Relaxed point defects in AuLuO2 (R-3m)

Each is one defect in a periodic cell, named by the atoms that it adds and removes. Nearby atoms may have rearranged, and its site needn't be the most stable one. Unless it was free, the lattice is the bulk crystal's, which may come from another functional.

O in place of one Au atom (Au15Lu16O33, charge -1), loosely relaxed in r2SCAN:
64
Lattice="6.8924 -3.9793 -6.0742 0 7.9586 -6.0742 6.8924 3.9793 6.0742" pbc="T T T"
O 6.898 3.005 -10.878
O 6.892 4.307 -10.145
Lu 3.461 5.978 -9.088
Lu 10.325 5.978 -9.092
Lu 6.891 6.04 -8.868
O 6.893 2.057 -8.208
O 5.134 4.922 -8.091
O 8.65 4.925 -8.093
Au 6.895 2.042 -6.179
Au 3.47 2.071 -6.113
Au 10.314 2.071 -6.11
Au 5.133 4.934 -6.062
Au 8.654 4.932 -6.064
Au 5.205 -1.004 -6.038
Au 8.579 -1.001 -6.038
O 3.417 2.065 -4.073
O 6.892 2.051 -4.145
O 10.366 2.063 -4.071
O 1.797 4.869 -4.058
O 11.986 4.868 -4.058
O 3.465 8.014 -4.119
O 6.891 8.001 -4.071
O 10.324 8.014 -4.122
O 5.215 -1.019 -4.011
O 8.566 -1.018 -4.011
O 5.136 4.955 -4.027
O 8.648 4.95 -4.03
Lu 1.682 6.979 -3.283
Lu 12.105 6.978 -3.285
Lu 5.155 1.03 -3.196
Lu 8.627 1.029 -3.191
Lu 5.157 6.985 -3.098
Lu 8.629 6.985 -3.109
Lu 6.892 3.994 -3.047
Lu 3.435 3.988 -2.892
Lu 10.35 3.986 -2.891
O 3.477 0.049 -2.086
O 10.31 0.047 -2.09
O 6.89 0.134 -2.052
O 6.896 6.002 -2.079
O 3.393 6.054 -2.076
O 10.392 6.053 -2.081
O 5.208 2.945 -2.034
O 8.575 2.945 -2.033
O 1.679 2.976 -1.988
O 12.106 2.974 -1.989
O 5.154 8.941 -2.036
O 8.633 8.936 -2.036
Au 10.297 0.049 -0.07
Au 3.492 0.05 -0.066
Au 6.891 0.09 -0.022
Au 5.17 2.949 -0.004
Au 8.617 2.95 -0.003
Au 6.898 6.016 -0.047
Au 5.108 8.846 -0.013
Au 8.678 8.841 -0.013
O 5.147 2.961 2.022
O 8.645 2.963 2.022
O 6.896 6.023 1.979
Lu 5.222 4.967 3.036
Lu 8.568 4.968 3.038
Lu 6.893 7.985 3.005
Lu 6.896 2.053 3.128
O 6.896 4.014 3.966

O in place of one Au atom (Au15Lu16O33, charge -3), loosely relaxed in r2SCAN:
64
Lattice="6.8924 -3.9793 -6.0742 0 7.9586 -6.0742 6.8924 3.9793 6.0742" pbc="T T T"
O 7.066 4.036 -10.017
Lu 8.599 2.997 -8.965
Lu 6.916 5.926 -9.012
Lu 3.486 5.951 -8.956
O 8.707 5.013 -8.015
O 5.202 5.178 -7.962
O 7.186 1.774 -7.941
Au 5.191 -0.818 -5.977
Au 6.982 1.948 -5.981
Au 3.446 1.971 -6.02
Au 1.763 4.983 -6.016
Au 5.2 4.995 -5.982
Au 8.643 4.997 -6
Lu 12.209 7.21 -4.681
O 12.114 4.986 -4.171
O 8.59 -1.077 -4.139
O 3.41 7.94 -4.07
O 6.953 7.932 -4.079
O 5.188 -0.99 -3.959
O 10.496 1.965 -3.983
O 3.6 2.08 -4.006
O 6.813 2.091 -3.974
O 5.217 4.859 -3.963
O 1.808 5.002 -4.001
O 8.593 4.97 -3.987
O 10.28 8.014 -4.024
Lu 8.652 0.996 -3.323
Lu 5.19 6.944 -3.226
Lu 0.012 4.002 -3.053
Lu 10.419 3.998 -3.063
Lu 5.193 0.996 -2.927
Lu 3.468 3.982 -2.889
Lu 8.682 6.956 -2.933
Lu 6.933 3.983 -2.842
Lu 12.166 0.887 -2.387
O 10.074 -0.054 -2.081
O 6.983 0.056 -2.066
O 1.727 2.897 -2.098
O 8.701 2.902 -2.099
O 5.192 8.877 -2.131
O 3.406 0.052 -2.042
O 3.572 6.008 -1.977
O 6.852 6.032 -1.994
O 8.597 8.953 -1.962
O 5.192 2.985 -1.86
O 12.106 3.104 -1.939
O 10.151 5.794 -1.919
O 12.231 0.191 -0.382
Au 1.718 2.894 -0.08
Au 8.713 2.9 -0.08
Au 5.195 8.713 -0.124
Au 3.412 0.017 -0.019
Au 6.874 0.013 -0.035
Au 9.746 0.04 -0.019
Au 6.834 5.996 0.045
Au 3.596 5.96 0.066
Au 5.174 3.053 0.169
O 8.749 2.868 1.929
O 6.828 5.99 2.061
O 5.166 3.074 2.189
Lu 8.623 4.95 2.775
Lu 3.443 1.998 2.99
Lu 6.954 2.031 3.003
O 7.196 3.913 3.876

O in place of one Au atom (Au15Lu16O33, charge -2, atomic moments summing to 0.9 μB), loosely relaxed in r2SCAN:
64
Lattice="6.8924 -3.9793 -6.0742 0 7.9586 -6.0742 6.8924 3.9793 6.0742" pbc="T T T"
O 7.083 4.047 -10.063
Lu 8.604 2.993 -8.965
Lu 6.923 5.926 -9.009
Lu 3.491 5.964 -8.986
O 7.129 1.812 -7.976
O 8.717 5.016 -8.017
O 5.193 5.132 -8.007
Au 5.198 -0.812 -5.976
Au 3.467 1.973 -6.024
Au 6.948 1.972 -6.009
Au 1.774 4.986 -6.013
Au 5.206 4.983 -6.016
Au 8.653 5 -5.998
Lu 12.204 7.155 -4.547
O 12.113 4.967 -4.165
O 8.593 -1.073 -4.135
O 3.426 7.932 -4.069
O 6.991 7.94 -4.075
O 10.245 8.014 -4.082
O 5.205 -0.98 -3.96
O 10.513 1.956 -3.986
O 3.569 2.052 -4.003
O 6.801 2.093 -3.995
O 5.225 4.87 -3.99
O 1.794 5.002 -4
O 8.602 4.987 -3.981
Lu 8.635 1.01 -3.368
Lu 5.206 6.941 -3.217
Lu 0.014 3.995 -3.037
Lu 10.41 3.996 -3.047
Lu 5.19 1.003 -2.93
Lu 3.473 3.982 -2.924
Lu 6.929 3.983 -2.858
Lu 8.68 6.952 -2.877
Lu 12.134 0.905 -2.467
O 10.057 -0.037 -2.098
O 7.006 0.064 -2.056
O 1.732 2.92 -2.087
O 8.695 2.898 -2.096
O 5.193 8.879 -2.132
O 3.416 0.037 -2.031
O 3.574 6.002 -1.986
O 6.856 6.025 -1.976
O 8.624 8.967 -1.96
O 5.19 2.989 -1.871
O 12.098 3.088 -1.932
O 10.219 5.823 -1.936
O 12.028 0.076 -0.364
Au 9.846 0.078 -0.075
Au 1.724 2.918 -0.072
Au 8.696 2.923 -0.069
Au 5.202 8.711 -0.123
Au 3.434 0.008 -0.013
Au 7.008 0.02 -0.027
Au 3.609 5.96 0.058
Au 6.827 5.977 0.068
Au 5.178 3.054 0.158
O 8.711 2.901 1.95
O 6.801 5.957 2.091
O 5.176 3.082 2.183
Lu 8.603 4.952 2.855
Lu 3.446 1.983 2.959
Lu 6.951 2.036 3.048
O 7.136 3.924 3.977

Lu in place of one O atom (Au16Lu17O31, charge +1), relaxed in r2SCAN:
64
Lattice="6.8924 -3.9793 -6.0742 0 7.9586 -6.0742 6.8924 3.9793 6.0742" pbc="T T T"
Au 6.899 4.09 -11.534
Lu 3.429 6.008 -8.853
Lu 10.355 6.007 -8.85
Lu 6.893 0.062 -8.763
O 5.383 4.974 -8.179
O 8.403 4.971 -8.182
O 6.894 2.181 -8.062
Au 2.901 4.594 -6.26
Au 10.878 4.574 -6.262
Au 5.511 5.028 -6.1
Au 8.284 5.028 -6.102
Au 6.892 7.936 -6.094
Au 6.894 2.117 -6.017
Au 3.459 8.049 -5.93
Au 10.321 8.05 -5.928
O 1.41 5.016 -4.174
O 12.376 5.023 -4.168
O 3.417 1.895 -4.115
O 10.37 1.894 -4.113
O 6.893 7.911 -4.062
O 5.034 -0.937 -4.006
O 8.751 -0.938 -4.009
O 6.892 2.052 -3.978
O 5.329 5.072 -4.049
O 8.457 5.074 -4.048
O 3.521 8.064 -3.892
O 10.264 8.064 -3.89
Lu 3.419 4.002 -3.388
Lu 10.368 4.003 -3.391
Lu 6.893 -1.839 -3.219
Lu 1.759 6.962 -3.097
Lu 12.026 6.964 -3.091
Lu 5.133 1.057 -2.986
Lu 8.653 1.056 -2.989
Lu 1.699 1.003 -2.91
Lu 12.084 1.004 -2.902
Lu 6.894 4.011 -2.863
Lu 5.201 7.015 -2.906
Lu 8.582 7.014 -2.908
O 3.382 5.864 -2.157
O 10.401 5.867 -2.154
O 6.894 0.01 -2.063
O 5.038 3.075 -2.055
O 8.75 3.074 -2.059
O 1.859 3.055 -2.018
O 11.926 3.06 -2.014
O 3.449 0.08 -1.882
O 10.332 0.078 -1.879
O 5.495 9.041 -1.872
O 8.287 9.037 -1.868
O 6.891 6.017 -1.846
Au 3.405 5.787 -0.089
Au 10.374 5.792 -0.089
Au 1.857 3.037 0.025
Au 11.928 3.041 0.028
Au 5.027 3.058 -0.005
Au 8.758 3.055 -0.009
Lu 6.884 9.168 0.1
Au 6.891 6.108 0.168
O 5.033 3.029 2.044
O 8.75 3.025 2.04
O 6.889 6.086 2.176
Lu 6.89 2.077 2.75
O 6.895 3.927 4.054

Lu in place of one O atom (Au16Lu17O31, charge -1), relaxed in r2SCAN:
64
Lattice="6.8924 -3.9793 -6.0742 0 7.9586 -6.0742 6.8924 3.9793 6.0742" pbc="T T T"
Au 6.902 4.073 -11.508
Lu 5.12 2.99 -9.009
Lu 8.665 2.985 -9.014
Lu 10.389 6.001 -8.951
Lu 3.393 6.003 -8.949
Lu 6.892 0.067 -8.56
O 5.345 5.036 -8.211
O 8.438 5.031 -8.215
O 6.892 2.222 -7.926
Au 2.72 4.419 -6.248
Au 11.066 4.41 -6.249
Au 5.418 5.112 -6.128
Au 8.37 5.111 -6.131
Au 6.892 7.877 -6.09
Au 6.892 2.16 -5.909
Au 3.406 7.98 -5.946
Au 10.376 7.981 -5.945
O 3.46 1.86 -4.075
O 10.328 1.858 -4.076
O 5.28 5.106 -4.063
O 8.507 5.109 -4.065
O 6.894 7.839 -4.08
O 5.06 -0.879 -4.023
O 8.723 -0.881 -4.025
O 1.346 5.061 -3.953
O 12.437 5.067 -3.953
O 6.892 2.022 -3.898
O 3.46 7.989 -3.918
O 10.325 7.992 -3.916
Lu 3.384 4.013 -3.465
Lu 10.401 4.014 -3.466
Lu 6.891 -1.832 -3.249
Lu 1.693 1.005 -2.95
Lu 6.894 4.056 -2.961
Lu 12.092 1.005 -2.945
Lu 5.122 1.063 -2.896
Lu 8.664 1.062 -2.899
Lu 5.188 7.033 -2.873
Lu 8.597 7.034 -2.872
O 5.39 9.114 -2.165
O 8.391 9.114 -2.165
O 5.049 3.123 -2.112
O 8.74 3.121 -2.114
O 3.391 5.819 -2.137
O 10.395 5.821 -2.136
O 6.894 -0.02 -2.048
O 1.887 3.016 -2.013
O 11.896 3.019 -2.011
O 3.414 0.039 -1.893
O 10.37 0.036 -1.893
O 6.894 6.01 -1.851
Au 5.029 3.113 -0.08
Au 8.753 3.113 -0.082
Au 3.348 5.703 -0.064
Au 10.433 5.71 -0.063
Au 1.85 3.026 0.023
Au 11.931 3.03 0.025
Au 6.889 6.143 0.176
Lu 6.893 9.139 0.406
O 5.017 3.1 1.945
O 8.764 3.097 1.943
O 6.89 6.167 2.199
Lu 6.891 2.066 2.659
O 6.894 3.926 3.973

Lu in place of one O atom (Au16Lu17O31, charge -3), loosely relaxed in r2SCAN:
64
Lattice="6.8924 -3.9793 -6.0742 0 7.9586 -6.0742 6.8924 3.9793 6.0742" pbc="T T T"
Lu 10.362 5.949 -9.052
Lu 3.421 5.949 -9.048
Lu 5.031 2.927 -8.581
Lu 8.752 2.927 -8.577
O 5.399 5.061 -8.259
O 8.387 5.063 -8.256
O 6.891 1.992 -7.876
Au 2.629 4.376 -6.275
Au 11.16 4.372 -6.272
Au 5.378 5.095 -6.172
Au 8.411 5.095 -6.17
Au 6.891 7.821 -6.082
Au 6.893 1.985 -5.875
Au 3.399 7.839 -5.863
Au 10.384 7.841 -5.865
Au 6.888 -3.301 -5.718
O 5.052 -0.838 -4.081
O 8.732 -0.838 -4.084
O 5.254 5.074 -4.116
O 8.533 5.075 -4.115
O 6.892 7.783 -4.078
O 3.43 1.831 -3.986
O 10.358 1.829 -3.987
O 1.415 5.452 -4.015
O 12.372 5.452 -4.017
O 6.894 1.92 -3.874
O 3.385 7.845 -3.824
O 10.398 7.847 -3.826
Lu 3.403 4.017 -3.506
Lu 10.382 4.017 -3.505
Lu 6.893 -1.823 -3.346
Lu 6.894 4.028 -3.049
Lu 1.671 0.945 -2.808
Lu 12.112 0.945 -2.804
Lu 5.113 1.026 -2.835
Lu 8.674 1.024 -2.835
Lu 5.236 6.973 -2.801
Lu 8.548 6.973 -2.801
O 5.33 9.107 -2.296
O 8.45 9.107 -2.296
O 1.842 3.123 -2.116
O 5.058 3.096 -2.131
O 8.73 3.095 -2.13
O 11.942 3.127 -2.114
O 6.894 -0.047 -2.034
O 3.526 5.672 -2.028
O 10.258 5.673 -2.029
O 6.891 5.844 -1.964
O 3.463 -0.076 -1.831
O 10.323 -0.079 -1.832
Au 1.82 3.118 -0.063
Au 5.043 3.097 -0.094
Au 8.741 3.097 -0.094
Au 11.962 3.12 -0.061
Au 3.457 5.646 0.036
Au 10.324 5.648 0.037
Au 6.897 7.143 0.061
Lu 6.895 9.791 0.422
O 5.023 3.138 1.934
O 8.76 3.135 1.934
O 6.89 5.849 2.361
Lu 6.891 2.016 2.591
Lu 6.893 7.916 3.021
O 6.891 3.698 4.082

Lu in place of one O atom (Au16Lu17O31, charge -2, atomic moments summing to 0.7 μB), loosely relaxed in r2SCAN:
64
Lattice="6.8924 -3.9793 -6.0742 0 7.9586 -6.0742 6.8924 3.9793 6.0742" pbc="T T T"
Lu 6.892 -0.022 -9.067
Lu 5.034 2.943 -8.609
Lu 8.751 2.941 -8.607
O 5.334 5.084 -8.226
O 8.446 5.081 -8.229
O 6.891 2.028 -7.874
Au 2.563 4.301 -6.239
Au 11.225 4.299 -6.237
Au 5.291 5.124 -6.162
Au 8.494 5.125 -6.164
Au 6.891 7.813 -6.061
Au 6.894 2.002 -5.871
Au 3.386 7.827 -5.898
Au 10.394 7.827 -5.899
Au 6.895 -3.316 -5.643
O 5.086 -0.83 -4.082
O 8.696 -0.83 -4.082
O 5.227 5.077 -4.123
O 8.559 5.078 -4.124
O 6.893 7.795 -4.061
O 3.437 1.818 -3.988
O 10.351 1.817 -3.989
O 1.41 5.437 -4.013
O 12.377 5.439 -4.015
O 6.895 1.917 -3.87
O 3.388 7.842 -3.861
O 10.396 7.844 -3.862
Lu 3.395 3.998 -3.477
Lu 10.389 3.997 -3.478
Lu 6.891 -1.826 -3.278
Lu 6.893 4.026 -3.065
Lu 1.67 0.95 -2.829
Lu 5.115 1.024 -2.825
Lu 8.672 1.022 -2.823
Lu 12.115 0.95 -2.827
Lu 5.228 6.973 -2.815
Lu 8.558 6.973 -2.814
O 5.292 9.11 -2.272
O 8.489 9.109 -2.272
O 1.84 3.109 -2.102
O 5.058 3.106 -2.142
O 8.729 3.106 -2.142
O 11.943 3.112 -2.101
O 6.893 -0.044 -2.005
O 3.505 5.684 -2.026
O 10.281 5.686 -2.027
O 6.893 5.85 -1.979
O 3.448 -0.1 -1.858
O 10.339 -0.102 -1.858
Au 1.795 3.108 -0.053
Au 5.058 3.104 -0.11
Au 8.726 3.103 -0.11
Au 11.989 3.109 -0.053
Au 3.418 5.629 0.036
Au 10.364 5.63 0.036
Au 6.896 7.134 0.054
Lu 6.894 9.809 0.451
O 5.058 3.138 1.913
O 8.725 3.137 1.912
O 6.891 5.894 2.328
Lu 6.891 2.018 2.648
Lu 3.475 1.983 3.003
Lu 10.306 1.984 3.006
O 6.892 3.73 4.092

Lu in place of one O atom (Au16Lu17O31, charge -4, atomic moments summing to 0.5 μB), loosely relaxed in r2SCAN:
64
Lattice="6.8924 -3.9793 -6.0742 0 7.9586 -6.0742 6.8924 3.9793 6.0742" pbc="T T T"
Lu 3.419 5.953 -9.04
Lu 10.364 5.953 -9.041
Lu 5.085 2.955 -8.632
Lu 8.698 2.955 -8.631
O 5.39 5.087 -8.239
O 8.396 5.089 -8.235
O 6.891 1.964 -7.867
Au 2.628 4.383 -6.279
Au 11.159 4.376 -6.277
Au 5.373 5.103 -6.156
Au 8.414 5.103 -6.154
Au 6.891 7.799 -6.092
Au 6.894 1.963 -5.867
Au 3.394 7.849 -5.86
Au 10.386 7.847 -5.86
Au 6.907 -3.224 -5.814
O 5.039 -0.839 -4.067
O 8.747 -0.837 -4.067
O 5.251 5.073 -4.096
O 8.536 5.074 -4.096
O 6.892 7.76 -4.082
O 3.43 1.829 -3.975
O 10.358 1.827 -3.976
O 1.428 5.4 -4.013
O 12.356 5.4 -4.013
O 6.895 1.918 -3.864
O 3.385 7.858 -3.828
O 10.396 7.857 -3.829
Lu 3.39 4.02 -3.505
Lu 10.394 4.019 -3.504
Lu 6.893 -1.868 -3.394
Lu 6.893 4.025 -3.048
Lu 1.663 0.945 -2.767
Lu 12.121 0.945 -2.767
Lu 5.115 1.015 -2.832
Lu 8.674 1.014 -2.83
Lu 5.224 6.969 -2.791
Lu 8.559 6.97 -2.788
O 5.332 9.1 -2.313
O 8.448 9.1 -2.312
O 1.859 3.134 -2.128
O 5.061 3.092 -2.125
O 8.726 3.092 -2.124
O 11.924 3.133 -2.125
O 6.894 -0.073 -2.047
O 3.49 5.699 -2.042
O 10.293 5.698 -2.041
O 6.891 5.838 -1.966
O 3.466 -0.077 -1.823
O 10.322 -0.079 -1.822
Au 1.819 3.107 -0.06
Au 5.032 3.106 -0.088
Au 8.751 3.107 -0.087
Au 11.965 3.104 -0.058
Au 3.423 5.65 0.035
Au 10.357 5.654 0.035
Au 6.895 7.17 0.049
Lu 6.892 9.85 0.472
O 5.015 3.144 1.939
O 8.767 3.142 1.939
O 6.891 5.839 2.374
Lu 6.891 2.003 2.562
Lu 6.891 7.902 3.031
O 6.89 3.638 4.036

Au in place of one O atom (Au17Lu16O31, charge +1), relaxed in r2SCAN:
64
Lattice="6.8924 -3.9793 -6.0742 0 7.9586 -6.0742 6.8924 3.9793 6.0742" pbc="T T T"
Lu 6.893 -0.007 -9.08
Lu 3.444 5.973 -9.077
Lu 10.331 5.962 -9.066
O 6.853 2.078 -8.198
O 5.241 4.893 -8.215
O 8.517 4.924 -8.158
Au 5.204 4.908 -6.154
Au 3.523 2.029 -6.054
Au 6.848 2.045 -6.137
Au 8.573 4.953 -6.105
Au 8.597 -1.031 -6.043
Au 5.026 -0.666 -5.983
Au 1.931 4.69 -5.985
Au 3.396 7.959 -6.04
Au 6.247 -2.928 -5.559
Au 0.479 6.808 -5.484
O 6.836 1.972 -4.094
O 5.132 4.932 -4.112
O 12.022 4.878 -4.053
O 8.654 4.995 -4.068
O 10.254 7.975 -4.053
O 8.621 -0.993 -4.018
O 5.102 -0.817 -3.957
O 3.497 2.011 -4.017
O 10.389 2.024 -4.02
O 1.836 4.842 -3.958
O 3.432 7.955 -4.015
O 6.952 7.991 -4.021
Lu 12.011 6.929 -3.227
Lu 5.21 6.954 -3.16
Lu 8.63 1.034 -3.136
Lu 6.901 3.985 -3.138
Lu 6.883 -1.847 -2.951
Lu 10.324 3.973 -2.967
Lu 8.608 6.957 -2.977
Lu 12.096 0.983 -2.941
Lu 5.152 1.06 -2.855
Lu 3.497 3.93 -2.885
Lu 1.842 6.884 -2.914
Lu 6.9 9.986 -2.936
O 6.866 5.94 -2.05
O 3.388 0.009 -1.982
O 10.297 0.018 -2.025
O 6.941 0.065 -1.992
O 1.709 2.934 -1.987
O 8.571 2.979 -2.042
O 3.543 5.969 -1.996
O 10.41 6.009 -2.026
O 5.165 8.898 -2.028
O 12.054 3.045 -1.924
O 5.275 3.054 -1.945
O 8.663 8.913 -1.926
Au 6.95 0.044 0.035
Au 10.279 0.021 -0.007
Au 8.601 2.947 -0.006
Au 3.512 5.997 0.033
Au 6.86 5.98 -0.013
Au 5.146 8.865 -0.007
Au 5.207 3.016 0.079
O 8.634 2.924 2.027
O 6.852 6.014 2.022
O 5.149 2.972 2.096
Lu 8.575 4.95 2.989
O 6.919 3.999 4.021

Au in place of one O atom (Au17Lu16O31, charge +3, atomic moments summing to 1.8 μB), relaxed in r2SCAN:
64
Lattice="6.8924 -3.9793 -6.0742 0 7.9586 -6.0742 6.8924 3.9793 6.0742" pbc="T T T"
Lu 6.899 -0.008 -9.031
Lu 3.464 5.962 -8.97
Lu 10.351 5.969 -9.036
Lu 8.733 2.918 -8.761
O 5.338 4.874 -8.266
O 6.812 2.057 -8.118
O 8.525 5.01 -8.118
Au 5.268 4.901 -6.217
Au 3.494 1.932 -6.058
Au 6.839 2.042 -6.061
Au 8.571 5.001 -6.064
Au 6.954 7.95 -6.056
Au 5.184 -1.017 -5.997
Au 1.606 5.107 -5.983
Au 3.249 7.975 -5.986
Au 10.396 7.993 -5.996
Au 7.395 -2.81 -5.819
Au 13.049 6.928 -5.827
O 5.195 4.949 -4.188
O 5.118 -0.932 -3.98
O 8.74 -0.849 -4.027
O 3.473 1.939 -4.049
O 6.895 1.968 -4.026
O 10.34 1.985 -4.03
O 12.009 4.793 -4.04
O 8.637 4.988 -4.031
O 1.692 5.088 -3.966
O 3.325 7.925 -3.969
O 6.948 7.958 -4.047
O 10.265 7.98 -3.981
Lu 3.473 3.964 -3.189
Lu 5.193 6.943 -3.202
Lu 6.927 -1.836 -3.068
Lu 6.885 3.985 -3.06
Lu 11.949 6.859 -3.082
Lu 10.311 3.93 -2.959
Lu 5.156 1.039 -2.923
Lu 8.647 1.048 -2.935
Lu 8.573 6.956 -2.931
O 6.915 0.007 -2.001
O 8.576 3.019 -1.961
O 1.811 3.057 -1.997
O 5.141 3.056 -2.024
O 3.58 5.891 -1.995
O 10.351 5.944 -2.004
O 6.818 5.958 -2.028
O 5.153 8.835 -2.009
O 3.417 0.022 -1.922
O 10.4 0.015 -1.94
O 12.077 2.937 -1.942
O 8.58 8.967 -1.923
Au 5.139 2.997 0.005
Au 1.948 3.311 0.022
Au 3.526 5.919 0.028
Au 6.881 5.981 0.002
Au 5.032 8.575 0.009
Au 8.694 2.957 0.055
O 5.137 2.93 2.033
O 6.93 6.028 2.031
O 8.701 2.942 2.068
Lu 6.909 2.005 3.036
Lu 5.224 4.946 3.013
Lu 8.61 4.953 3.046
O 6.912 3.969 3.984

Au in place of one O atom (Au17Lu16O31, charge -1), loosely relaxed in r2SCAN:
64
Lattice="6.8924 -3.9793 -6.0742 0 7.9586 -6.0742 6.8924 3.9793 6.0742" pbc="T T T"
Au 6.884 3.239 -10.86
Lu 3.455 5.939 -9.072
Lu 10.332 5.938 -9.073
Lu 5.099 2.874 -8.767
Lu 8.684 2.874 -8.777
O 5.315 4.984 -8.215
O 8.47 4.981 -8.219
O 6.893 1.857 -7.966
Au 6.896 -2.639 -6.359
Au 5.278 4.989 -6.173
Au 8.507 4.987 -6.176
Au 6.89 7.788 -6.14
Au 6.892 1.876 -5.942
Au 3.398 7.879 -5.941
Au 10.385 7.878 -5.939
O 5.032 -0.9 -4.061
O 8.755 -0.901 -4.061
O 1.797 4.999 -4.065
O 5.246 4.987 -4.134
O 8.54 4.984 -4.137
O 11.983 4.998 -4.062
O 6.892 7.85 -4.112
O 3.469 1.856 -3.998
O 10.318 1.856 -3.998
O 6.894 1.904 -3.921
O 3.421 7.875 -3.909
O 10.367 7.874 -3.907
Lu 6.893 -2.007 -3.484
Lu 3.498 3.921 -3.238
Lu 10.286 3.919 -3.236
Lu 6.893 3.946 -3.042
Lu 5.199 6.932 -3.005
Lu 8.586 6.93 -3.009
Lu 5.156 0.937 -2.858
Lu 8.631 0.935 -2.857
Lu 1.693 0.968 -2.858
Lu 12.093 0.968 -2.858
O 6.892 -0.21 -2.093
O 1.808 3.112 -2.117
O 11.979 3.109 -2.115
O 5.241 8.948 -2.054
O 8.548 8.947 -2.056
O 5.161 3.006 -2.039
O 8.623 3.005 -2.038
O 3.577 5.815 -1.991
O 10.202 5.812 -1.989
O 6.893 5.913 -1.985
O 3.424 -0.072 -1.894
O 10.363 -0.074 -1.892
Au 1.974 3.229 -0.056
Au 11.813 3.224 -0.055
Au 5.12 3.01 -0.009
Au 8.663 3.011 -0.008
Au 3.505 5.835 0.048
Au 10.274 5.832 0.048
Au 6.89 5.933 0.05
Au 5.186 8.998 -0.02
Au 8.596 9 -0.022
O 5.07 2.993 2.01
O 8.719 2.993 2.01
O 6.892 5.942 2.08
Lu 6.894 1.992 2.814
Lu 6.892 7.97 2.913
O 6.891 3.803 3.875

Au in place of one O atom (Au17Lu16O31, charge -3), loosely relaxed in r2SCAN:
64
Lattice="6.8924 -3.9793 -6.0742 0 7.9586 -6.0742 6.8924 3.9793 6.0742" pbc="T T T"
Lu 8.642 2.896 -8.898
Lu 10.343 5.932 -8.947
Lu 3.578 5.913 -8.828
O 5.474 4.779 -8.638
O 8.448 4.983 -8.169
O 6.813 1.89 -8.137
Au 4.799 5.668 -6.185
Au 6.879 7.799 -6.167
Au 6.922 -2.834 -6.065
Au 6.872 1.918 -6.102
Au 8.49 4.958 -6.107
Au 3.454 2.037 -5.995
Au 10.377 2 -5.961
Au 2.023 4.843 -5.989
Au 10.302 7.95 -5.976
Au 0.081 6.64 -5.167
O 5 -0.897 -4.054
O 8.859 -0.896 -4.056
O 6.936 1.942 -4.063
O 11.793 4.759 -4.137
O 8.617 4.939 -4.051
O 6.941 7.917 -4.119
O 3.483 2.069 -3.967
O 10.212 7.932 -3.97
O 3.302 7.992 -3.953
O 10.339 1.955 -3.931
O 2.028 4.89 -3.911
O 5.129 4.784 -3.844
Lu 6.904 -1.929 -3.421
Lu 5.129 6.87 -3.351
Lu 6.879 3.944 -3.079
Lu 11.955 6.821 -3.141
Lu 5.162 0.991 -3.029
Lu 8.56 6.942 -2.963
Lu 8.634 0.964 -2.949
Lu 12.122 0.984 -2.897
Lu 10.29 3.916 -2.859
Lu 3.53 3.938 -2.681
O 6.894 -0.109 -2.145
O 1.616 2.998 -2.072
O 12.138 3.07 -2.076
O 6.823 5.957 -2.069
O 5.235 8.826 -2.109
O 3.417 0.12 -1.994
O 10.299 5.947 -1.969
O 8.581 8.908 -1.958
O 10.371 0.006 -1.916
O 5.326 2.856 -1.888
O 8.539 2.934 -1.938
O 3.536 6.055 -1.921
Au 6.849 5.954 -0.053
Au 5.025 8.771 -0.098
Au 1.907 3.137 -0.047
Au 11.919 3.159 -0.039
Au 3.288 0.143 0.059
Au 5.214 2.906 0.12
Au 8.673 2.908 0.089
O 6.859 5.933 1.971
O 8.767 2.9 2.1
O 5.114 2.966 2.127
Lu 6.919 8.012 2.715
Lu 6.942 1.972 2.987
Lu 8.611 4.956 3.021
O 6.944 3.904 3.927

Au in place of one O atom (Au17Lu16O31, charge +2, atomic moments summing to 0.8 μB), relaxed in r2SCAN:
64
Lattice="6.8924 -3.9793 -6.0742 0 7.9586 -6.0742 6.8924 3.9793 6.0742" pbc="T T T"
Lu 6.897 -0.007 -9.036
Lu 3.464 5.961 -8.98
Lu 10.35 5.971 -9.044
Lu 8.734 2.918 -8.787
O 5.337 4.872 -8.276
O 6.813 2.063 -8.13
O 8.522 5.008 -8.128
Au 5.266 4.899 -6.225
Au 3.478 1.95 -6.056
Au 6.846 2.047 -6.072
Au 8.57 4.995 -6.071
Au 6.94 7.956 -6.056
Au 5.168 -1.013 -6.003
Au 1.642 5.075 -5.985
Au 3.33 7.974 -5.987
Au 10.353 7.982 -6.003
Au 7.429 -2.833 -5.777
Au 13.066 6.919 -5.784
O 5.193 4.954 -4.191
O 5.114 -0.93 -3.979
O 8.739 -0.842 -4.023
O 3.463 1.942 -4.042
O 6.9 1.968 -4.036
O 10.332 1.99 -4.021
O 11.998 4.786 -4.032
O 8.639 4.986 -4.035
O 1.699 5.075 -3.962
O 3.348 7.927 -3.965
O 6.945 7.965 -4.043
O 10.25 7.978 -3.98
Lu 3.471 3.965 -3.188
Lu 5.193 6.946 -3.197
Lu 6.922 -1.837 -3.086
Lu 6.884 3.985 -3.076
Lu 11.942 6.86 -3.099
Lu 1.718 0.977 -3.002
Lu 5.155 1.037 -2.937
Lu 8.647 1.045 -2.926
Lu 10.31 3.928 -2.939
Lu 8.574 6.957 -2.93
O 6.909 0.006 -2.004
O 10.393 0.011 -1.953
O 12.077 2.937 -1.953
O 8.56 3.023 -1.958
O 1.806 3.057 -1.999
O 5.149 3.056 -2.03
O 3.575 5.895 -2
O 10.347 5.949 -2.007
O 6.819 5.951 -2.029
O 5.154 8.843 -2.011
O 3.435 0.021 -1.93
O 8.589 8.961 -1.931
Au 5.148 3.002 0.003
Au 1.949 3.309 0.022
Au 3.514 5.927 0.03
Au 6.883 5.971 0.004
Au 5.026 8.581 0.012
Au 8.673 2.975 0.062
O 5.145 2.932 2.035
O 6.933 6.022 2.034
O 8.692 2.95 2.077
Lu 5.22 4.948 3.021
Lu 6.907 2.008 3.061
O 6.906 3.973 3.992
